Relaxed structures from a DFT study of interstitial F in amorphous InGaZnO4 (cooled at 3 K/ps)

They can include metastable forms and reference structures, such as a clean host or a free molecule. Learned potentials proposed many of the starting structures, and made any amorphous part.

A periodic cell (FGa24In24O96Zn24, charge -1), relaxed in r2SCAN:
169
Lattice="12.899 0 0 0 12.899 0 0 0 12.899" pbc="T T T"
O 11.225 3.416 0.003
O 5.204 3.818 0.22
O 5.447 6.607 0.212
O 1.799 2.871 0.296
O 7.841 4.601 0.27
O 2.273 7.803 0.48
O 8.055 8.189 0.507
O 10.994 8.605 0.523
O 0.271 5.243 0.699
O 8.658 10.986 0.785
Ga 9.619 7.378 0.881
Zn 2.083 0.896 1.056
O 6.892 1.701 1.121
Ga 6.244 5.129 1.055
In 4.398 8.37 1.146
Zn 1.494 9.634 1.141
O 3.337 10.325 1.107
Ga 5.205 1.064 1.206
Zn 3.557 3.483 1.168
In 8.408 0.195 1.364
In 12.867 3.291 1.408
In 9.765 4.372 1.355
Zn 10.366 10.197 1.42
O 5.314 12.135 1.579
Ga 11.567 0.179 1.746
In 1.795 6.186 1.726
Zn 7.572 9.573 1.926
O 3.699 1.725 2.025
O 0.187 1.257 2.06
O 10.118 1.193 2.201
O 9.588 6.38 2.439
Ga 3.746 11.522 2.426
O 2.962 4.685 2.469
O 5.809 9.1 2.594
O 11.302 11.438 2.555
O 2.21 12.5 2.723
O 11.42 3.998 2.766
O 6.116 5.453 2.834
O 3.406 7.37 2.815
O 8.634 3.673 2.96
O 9.284 9.398 2.996
O 1.218 9.609 3.009
O 8.033 12.135 3.21
O 0.735 6.757 3.398
Ga 1.091 0.764 3.682
O 5.665 1.459 3.745
Zn 10.119 2.437 3.724
Zn 12.052 5.579 3.676
In 7.993 5.534 3.776
Zn 7.181 2.608 3.87
In 4.184 5.659 3.868
Ga 2.008 8.155 3.924
Zn 6.294 12.521 3.99
Ga 3.888 1.988 4.141
O 1.963 2.282 4.077
Zn 10.042 8.009 4.059
In 9.716 11.221 4.087
O 4.589 11.313 4.087
Ga 5.078 9.424 4.249
In 0.145 10.483 4.529
O 12.741 12.633 4.541
O 4.108 3.69 4.899
O 3.464 8.902 4.918
O 8.651 1.949 5.028
O 11.302 6.873 5.007
O 8.473 7.066 5.067
O 11.109 9.879 5.096
O 11.427 2.131 5.191
O 7.247 4.163 5.227
O 0.037 4.582 5.315
Zn 1.926 3.818 5.359
O 0.988 8.521 5.519
O 6.388 9.28 5.504
Zn 3.309 11.898 5.541
O 5.204 6.295 5.584
O 3.566 0.871 5.723
O 2.363 5.819 5.652
O 6.987 12.374 5.827
O 9.988 12.486 5.802
Ga 11.639 0.443 5.867
Zn 5.579 4.235 6.024
In 0.339 6.614 6.039
Zn 6.738 7.441 6.021
O 1.514 11.148 6.084
Ga 8.409 0.546 6.163
Ga 11.705 3.605 6.208
Zn 9.863 6.523 6.357
Zn 8.463 3.421 6.524
O 10.124 4.58 6.477
In 2.517 9.324 6.817
In 6.257 10.802 6.901
Zn 11.25 9.394 6.969
O 4.14 10.853 6.968
O 1.873 2.913 7.171
In 3.721 6.005 7.188
O 12.569 0.573 7.427
Ga 3.061 1.53 7.388
O 7.912 1.613 7.625
O 5.301 4.701 7.846
O 7.333 7.05 7.812
O 10.254 7.86 7.79
O 3.506 7.877 7.932
F 0.032 8.587 7.889
O 12.763 5.962 7.98
O 11.603 10.933 8.038
In 0.716 11.791 8.031
O 11.905 3.312 8.056
O 7.758 10.236 8.22
O 4.588 2.109 8.28
O 8.427 4.165 8.476
Zn 10.472 4.65 8.494
O 2.656 0.141 8.643
Zn 6.187 1.067 8.552
In 0.952 4.244 8.56
O 2.163 10.392 8.733
O 5.733 12.109 8.707
Ga 3.923 11.359 8.805
Zn 11.74 1.517 8.877
O 2.922 4.958 8.884
In 8.525 8.346 8.858
In 6.765 5.524 9.112
Zn 11.843 7.334 9.109
Ga 4.296 3.681 9.239
Ga 8.506 2.52 9.335
O 5.056 9.782 9.365
O 9.931 1.383 9.643
Ga 4.196 8.198 9.601
Ga 6.689 10.623 9.73
Ga 11.201 10.776 9.803
O 10.735 5.637 10.106
O 7.129 1.614 10.242
O 5.304 6.921 10.288
O 11.29 8.966 10.332
O 0.046 11.57 10.271
O 5.714 4.146 10.44
O 3.092 2.762 10.522
O 0.51 4.21 10.613
O 7.991 6.495 10.577
O 7.778 9.189 10.608
O 9.748 11.456 10.63
Zn 8.411 0.048 10.72
O 12.451 1.524 10.678
O 2.711 8.404 10.693
In 3.193 0.734 10.841
In 1.821 10.331 10.828
O 3.585 11.523 10.77
O 8.953 3.487 11.062
Ga 9.177 5.302 11.217
O 6.934 11.634 11.267
O 0.125 7.133 11.378
Ga 0.022 0.016 11.587
Ga 1.978 3.775 11.58
Zn 4.72 5.39 11.611
In 10.579 1.831 11.69
Ga 1.965 7.086 11.697
In 12.062 5.247 11.799
In 6.707 7.799 11.8
O 2.785 5.442 11.917
Zn 8.593 10.46 11.867
Ga 12.107 8.667 11.955
In 7.068 2.75 12.114
O 1.727 0.061 12.239
O 4.698 0.653 12.313
O 8.793 1.042 12.376
O 0.52 9.891 12.408
In 5.09 11.392 12.4
O 5.421 9.343 12.48
O 10.175 5.942 12.692
O 11.564 0.057 12.814

A periodic cell (FGa24In24O96Zn24, charge -1), relaxed in HSE06:
169
Lattice="12.899 0 0 0 12.899 0 0 0 12.899" pbc="T T T"
O 11.222 3.422 -0.001
O 5.233 3.807 0.21
O 5.469 6.605 0.215
O 1.797 2.887 0.291
O 7.86 4.575 0.3
O 2.297 7.78 0.485
O 8.068 8.209 0.476
O 10.992 8.61 0.519
O 0.285 5.239 0.696
O 8.659 10.994 0.777
Ga 9.618 7.382 0.86
Ga 6.255 5.12 1.048
Zn 2.084 0.914 1.051
O 6.892 1.657 1.103
Ga 5.199 1.044 1.154
Zn 3.572 3.476 1.155
In 4.411 8.366 1.162
Zn 1.505 9.617 1.152
O 3.339 10.289 1.156
In 8.423 0.186 1.366
In 12.862 3.295 1.386
In 9.776 4.382 1.367
Zn 10.362 10.201 1.424
O 5.295 12.123 1.536
Ga 11.568 0.196 1.742
In 1.802 6.181 1.728
Zn 7.583 9.573 1.921
O 3.72 1.718 1.997
O 0.187 1.274 2.06
O 10.117 1.2 2.197
O 3.003 4.708 2.436
O 9.564 6.402 2.43
Ga 3.754 11.527 2.422
O 11.285 11.463 2.546
O 5.821 9.091 2.601
O 11.431 4.013 2.745
O 2.221 12.506 2.715
O 6.126 5.446 2.826
O 3.413 7.373 2.829
O 8.649 3.684 2.973
O 9.29 9.411 3.006
O 1.175 9.59 3.018
O 8.052 12.144 3.212
O 0.756 6.744 3.396
Ga 1.103 0.767 3.668
Zn 10.113 2.429 3.731
Zn 12.076 5.573 3.684
O 5.664 1.467 3.768
In 7.981 5.519 3.777
In 4.2 5.657 3.849
Zn 7.184 2.614 3.898
Ga 2.007 8.157 3.925
Zn 10.008 7.957 4.009
Zn 6.314 12.537 4.002
O 1.982 2.276 4.072
In 9.734 11.228 4.085
O 4.606 11.328 4.077
Ga 3.896 1.992 4.156
Ga 5.081 9.438 4.243
In 0.159 10.485 4.547
O 12.764 12.64 4.543
O 4.106 3.702 4.89
O 3.456 8.946 4.898
O 11.305 6.881 4.997
O 8.65 1.955 5.05
O 8.459 7.043 5.059
O 11.133 9.925 5.108
O 11.421 2.138 5.204
O 7.241 4.167 5.239
O 0.028 4.581 5.322
Zn 1.926 3.809 5.375
O 1.011 8.501 5.535
O 6.365 9.283 5.518
Zn 3.319 11.899 5.541
O 5.18 6.303 5.57
O 3.555 0.874 5.732
O 2.343 5.807 5.684
O 7.005 12.37 5.836
O 9.995 12.501 5.79
Ga 11.651 0.446 5.858
Zn 5.566 4.255 6.022
In 0.339 6.61 6.046
Zn 6.725 7.439 6.019
O 1.516 11.14 6.09
Ga 8.419 0.548 6.178
Ga 11.698 3.612 6.217
Zn 9.872 6.53 6.342
Zn 8.459 3.427 6.539
O 10.123 4.588 6.496
In 2.537 9.328 6.806
In 6.247 10.816 6.896
Zn 11.231 9.409 6.97
O 4.142 10.858 6.973
O 1.861 2.904 7.187
In 3.709 6.014 7.189
O 12.562 0.55 7.43
Ga 3.06 1.531 7.399
O 7.915 1.603 7.642
O 5.285 4.729 7.84
O 7.309 7.044 7.819
O 10.221 7.874 7.791
O 3.511 7.883 7.925
F -0.001 8.578 7.884
O 12.749 5.956 7.973
In 0.703 11.772 8.026
O 11.905 3.31 8.057
O 11.603 10.93 8.061
O 7.731 10.237 8.211
O 4.589 2.126 8.268
O 8.422 4.158 8.492
Zn 10.47 4.637 8.509
Zn 6.179 1.073 8.576
In 0.944 4.252 8.56
O 2.671 0.141 8.654
O 2.151 10.396 8.722
O 5.722 12.11 8.71
In 8.487 8.356 8.826
Ga 3.913 11.365 8.808
Zn 11.737 1.514 8.875
O 2.906 4.954 8.867
In 6.751 5.523 9.119
Zn 11.817 7.337 9.1
Ga 4.281 3.69 9.229
Ga 8.499 2.515 9.348
O 5.036 9.791 9.375
Ga 4.186 8.203 9.599
O 9.927 1.39 9.656
Ga 6.673 10.621 9.721
Ga 11.209 10.767 9.822
O 10.736 5.635 10.119
O 7.131 1.621 10.266
O 5.299 6.942 10.294
O 11.314 8.965 10.347
O 0.051 11.566 10.284
O 5.688 4.165 10.415
O 3.082 2.751 10.513
O 0.507 4.213 10.611
O 7.966 6.466 10.598
O 7.762 9.173 10.583
O 9.75 11.439 10.636
Zn 8.424 0.043 10.737
O 12.441 1.519 10.677
O 2.692 8.393 10.678
In 3.183 0.728 10.835
In 1.813 10.313 10.81
O 3.559 11.511 10.777
O 8.956 3.488 11.071
Ga 9.18 5.3 11.219
O 6.933 11.619 11.255
O 0.132 7.123 11.41
Ga 0.026 0.021 11.584
Ga 1.979 3.774 11.567
Zn 4.726 5.396 11.611
In 10.587 1.835 11.69
Ga 1.97 7.08 11.704
In 12.069 5.248 11.803
In 6.698 7.803 11.793
O 2.789 5.436 11.894
Zn 8.582 10.442 11.857
Ga 12.122 8.66 11.966
In 7.117 2.736 12.142
O 1.725 0.091 12.232
O 4.697 0.629 12.274
O 8.815 1.045 12.386
O 0.544 9.871 12.405
In 5.089 11.38 12.372
O 5.414 9.34 12.489
O 10.176 5.936 12.697
O 11.579 0.075 12.816
